Relaxed structures: Fm-3m KF(100) on C2/c SrSiO3(11-1)

6 cells of KF(100) on 1 of SrSiO3(11-1), with [011] along [1-10]; the film is strained by −2.2% and −4.9% in the plane and +1.4% along its normal. The learned potential PET-MAD placed the film on the substrate, for up to three pairs of terminations. DFT then relaxed up to 6 Å on each side of the interface, with the rest of the substrate held and the rest of the film rigid, and the same atoms of each slab alone.

The interface (42 F, 42 K, 72 O, 24 Si and 24 Sr atoms), relaxed in r2SCAN+rVV10:
204
Lattice="7.1017 0 0 -0.0818 10.9422 0 0 0 56" pbc="T T F"
O 2.866 5.192 7.091
Si 3.394 6.341 8.02
O 3.139 7.919 7.992
O 5.063 6.262 8.258
Sr 1.751 3.675 8.566
Sr 5.389 8.805 8.619
O 0.516 9.973 8.857
O 6.81 4.489 9.227
Si 6.014 5.825 9.523
O 2.726 5.9 9.542
O 0.778 1.711 9.755
Si 0.359 0.181 9.91
O 6.703 7.186 10.024
O 5.786 0.215 10.144
Sr 1.844 8.245 10.209
Sr 5.508 2.799 10.541
O 5.002 5.372 10.779
O 4.089 9.213 10.8
O 3.049 3.68 10.859
Si 3.348 5.262 10.926
Si 4.751 10.546 11.377
O 0.933 10.626 11.372
O 4.061 0.874 11.94
O 2.963 6.241 12.109
Sr 1.945 1.974 12.292
Sr 5.394 7.397 12.419
O 6.55 2.956 12.644
O 5.778 10.067 12.597
Si 0.339 10.011 12.81
O 0.718 8.472 12.881
Si 6.874 4.065 13.741
O 6.49 5.61 13.669
O 0.755 0.148 13.945
O 1.429 4.017 13.961
Sr 1.819 6.657 14.167
Sr 5.349 1.146 14.265
O 4.256 7.715 14.556
O 3.203 2.249 14.677
Si 2.445 3.549 15.203
O 6.235 3.499 15.176
O 4.216 10.338 15.609
O 3.139 4.88 15.743
Si 3.869 8.786 15.668
O 2.214 8.689 15.861
Sr 1.861 0.386 16.139
Sr 5.371 5.857 16.139
O 1.425 3.025 16.417
O 0.5 6.833 16.535
Si 6.872 2.928 16.61
O 6.525 1.375 16.668
Si 1.194 8.165 17.075
O 4.506 8.214 17.101
O 0.436 9.464 17.601
O 6.485 3.998 17.722
Sr 5.392 10.568 18.012
Sr 1.82 5.056 18.111
O 2.966 0.623 18.332
O 2.211 7.697 18.317
Si 3.867 7.649 18.537
O 4.251 6.104 18.608
Si 3.306 1.722 19.438
O 2.921 3.267 19.367
O 4.207 8.748 19.643
O 4.962 1.674 19.658
Sr 5.352 4.315 19.864
Sr 1.699 9.745 19.963
O 0.688 5.372 20.253
O 6.655 10.849 20.375
O 2.666 1.157 20.874
Si 5.978 1.206 20.9
O 0.648 7.995 21.307
O 6.672 2.537 21.441
Si 0.301 6.443 21.366
O 5.747 6.346 21.559
Sr 1.802 3.514 21.837
Sr 5.312 8.985 21.837
O 4.958 0.682 22.114
O 4.033 4.491 22.232
Si 3.303 0.585 22.307
O 2.874 9.975 22.366
Si 4.727 5.822 22.773
O 0.937 5.872 22.799
O 3.969 7.122 23.298
O 2.916 1.656 23.42
Sr 1.823 8.225 23.71
Sr 5.353 2.713 23.808
O 5.744 5.354 24.014
O 6.417 9.223 24.03
Si 0.298 5.306 24.235
O 0.682 3.761 24.306
O 6.457 0.908 25.109
Si 6.76 10.305 25.159
O 0.626 6.411 25.339
O 1.318 10.252 25.376
Sr 1.791 1.982 25.572
Sr 5.221 7.392 25.682
O 4.141 3.187 25.794
O 3.098 8.483 26.049
O 6.16 9.702 26.596
Si 2.348 9.775 26.598
Si 3.796 4.115 27.029
O 4.093 5.696 27.128
O 3.119 0.162 27.152
O 2.15 3.983 27.248
Sr 1.639 6.571 27.461
Sr 5.38 1.092 27.679
O 1.382 9.203 27.842
O 0.487 2.158 28.085
O 6.434 7.642 28.14
Si 6.81 9.191 28.056
O 4.479 3.403 28.347
Si 1.191 3.524 28.551
O 0.416 4.866 28.907
O 6.499 10.302 29.135
Sr 5.41 5.813 29.43
Sr 1.845 0.42 29.46
O 2.238 3.099 29.757
Si 3.9 2.958 29.866
O 4.159 1.385 29.982
O 4.535 4.034 30.821
F 4.948 6.87 31.518
F 1.46 10.279 31.561
K 6.166 1.179 31.903
K 6.659 8.577 32.331
K 3.053 8.326 32.538
K 2.816 4.538 32.702
K 6.372 4.609 32.733
F 1.017 2.696 32.79
F 1.155 6.569 32.766
K 2.972 1.026 32.917
F 4.758 10.152 32.882
F 4.686 2.754 33.241
F 2.901 8.365 35.277
K 1.112 2.87 35.417
F 2.931 4.728 35.435
K 1.131 6.53 35.399
F 6.446 8.334 35.368
K 4.694 10.205 35.441
F 2.894 1.008 35.542
F 6.438 4.755 35.459
K 4.726 2.831 35.642
K 4.676 6.551 35.568
K 1.08 10.15 35.573
F 6.55 1.01 35.659
K 2.943 1.057 38.188
K 6.494 1.057 38.188
F 1.154 2.881 38.188
F 4.705 2.881 38.188
K 2.916 4.705 38.188
K 6.467 4.705 38.188
F 1.127 6.528 38.188
F 4.678 6.528 38.188
K 2.889 8.352 38.188
K 6.44 8.352 38.188
F 1.1 10.176 38.188
F 4.651 10.176 38.188
F 2.943 1.057 40.863
F 6.494 1.057 40.863
K 1.154 2.881 40.863
K 4.705 2.881 40.863
F 2.916 4.705 40.863
F 6.467 4.705 40.863
K 1.127 6.528 40.863
K 4.678 6.528 40.863
F 2.889 8.352 40.863
F 6.44 8.352 40.863
K 1.1 10.176 40.863
K 4.651 10.176 40.863
K 2.943 1.057 43.539
K 6.494 1.057 43.539
F 1.154 2.881 43.539
F 4.705 2.881 43.539
K 2.916 4.705 43.539
K 6.467 4.705 43.539
F 1.127 6.528 43.539
F 4.678 6.528 43.539
K 2.889 8.352 43.539
K 6.44 8.352 43.539
F 1.1 10.176 43.539
F 4.651 10.176 43.539
F 2.951 1.065 46.224
F 6.502 1.065 46.224
K 1.163 2.888 46.217
K 4.714 2.888 46.217
F 2.924 4.712 46.224
F 6.475 4.712 46.224
K 1.136 6.535 46.217
K 4.687 6.535 46.217
F 2.897 8.359 46.224
F 6.448 8.359 46.224
K 1.109 10.182 46.217
K 4.659 10.182 46.217
K 2.944 1.057 48.899
K 6.495 1.057 48.899
F 1.155 2.88 48.876
F 4.706 2.88 48.876
K 2.917 4.704 48.899
K 6.468 4.704 48.899
F 1.127 6.527 48.876
F 4.678 6.527 48.876
K 2.889 8.351 48.899
K 6.44 8.351 48.899
F 1.1 10.175 48.876
F 4.651 10.175 48.876

The strained slab of Fm-3m KF(100) alone (42 F and 42 K atoms), relaxed in r2SCAN+rVV10:
84
Lattice="7.1017 0 0 -0.0818 10.9422 0 0 0 30.24" pbc="T T F"
K 2.945 1.065 7.104
K 6.494 1.06 7.08
F 1.151 2.885 7.11
F 4.705 2.886 7.114
K 2.913 4.712 7.074
K 6.466 4.71 7.091
F 1.125 6.53 7.112
F 4.675 6.532 7.101
K 2.884 8.354 7.073
K 6.435 8.353 7.091
F 1.097 10.178 7.103
F 4.647 10.18 7.115
F 2.941 1.063 9.775
F 6.493 1.062 9.768
K 1.152 2.886 9.782
K 4.705 2.887 9.777
F 2.915 4.709 9.77
F 6.464 4.712 9.774
K 1.128 6.533 9.78
K 4.673 6.533 9.778
F 2.886 8.358 9.765
F 6.438 8.357 9.771
K 1.099 10.18 9.773
K 4.65 10.18 9.781
K 2.943 1.061 12.456
K 6.494 1.061 12.456
F 1.154 2.884 12.456
F 4.705 2.884 12.456
K 2.916 4.708 12.456
K 6.467 4.708 12.456
F 1.127 6.532 12.456
F 4.678 6.532 12.456
K 2.889 8.355 12.456
K 6.44 8.355 12.456
F 1.1 10.179 12.456
F 4.651 10.179 12.456
F 2.943 1.061 15.131
F 6.494 1.061 15.131
K 1.154 2.884 15.131
K 4.705 2.884 15.131
F 2.916 4.708 15.131
F 6.467 4.708 15.131
K 1.127 6.532 15.131
K 4.678 6.532 15.131
F 2.889 8.355 15.131
F 6.44 8.355 15.131
K 1.1 10.179 15.131
K 4.651 10.179 15.131
K 2.943 1.061 17.807
K 6.494 1.061 17.807
F 1.154 2.884 17.807
F 4.705 2.884 17.807
K 2.916 4.708 17.807
K 6.467 4.708 17.807
F 1.127 6.532 17.807
F 4.678 6.532 17.807
K 2.889 8.355 17.807
K 6.44 8.355 17.807
F 1.1 10.179 17.807
F 4.651 10.179 17.807
F 2.951 1.068 20.492
F 6.502 1.068 20.492
K 1.163 2.891 20.485
K 4.714 2.891 20.485
F 2.924 4.715 20.492
F 6.475 4.715 20.492
K 1.136 6.538 20.485
K 4.687 6.538 20.485
F 2.897 8.363 20.492
F 6.448 8.363 20.492
K 1.109 10.186 20.485
K 4.659 10.186 20.485
F 1.155 2.883 23.144
F 4.706 2.883 23.144
F 1.127 6.531 23.144
F 4.678 6.531 23.144
F 1.1 10.178 23.144
F 4.651 10.178 23.144
K 2.944 1.06 23.167
K 6.495 1.06 23.167
K 2.917 4.707 23.167
K 6.467 4.707 23.167
K 2.889 8.355 23.167
K 6.44 8.355 23.167
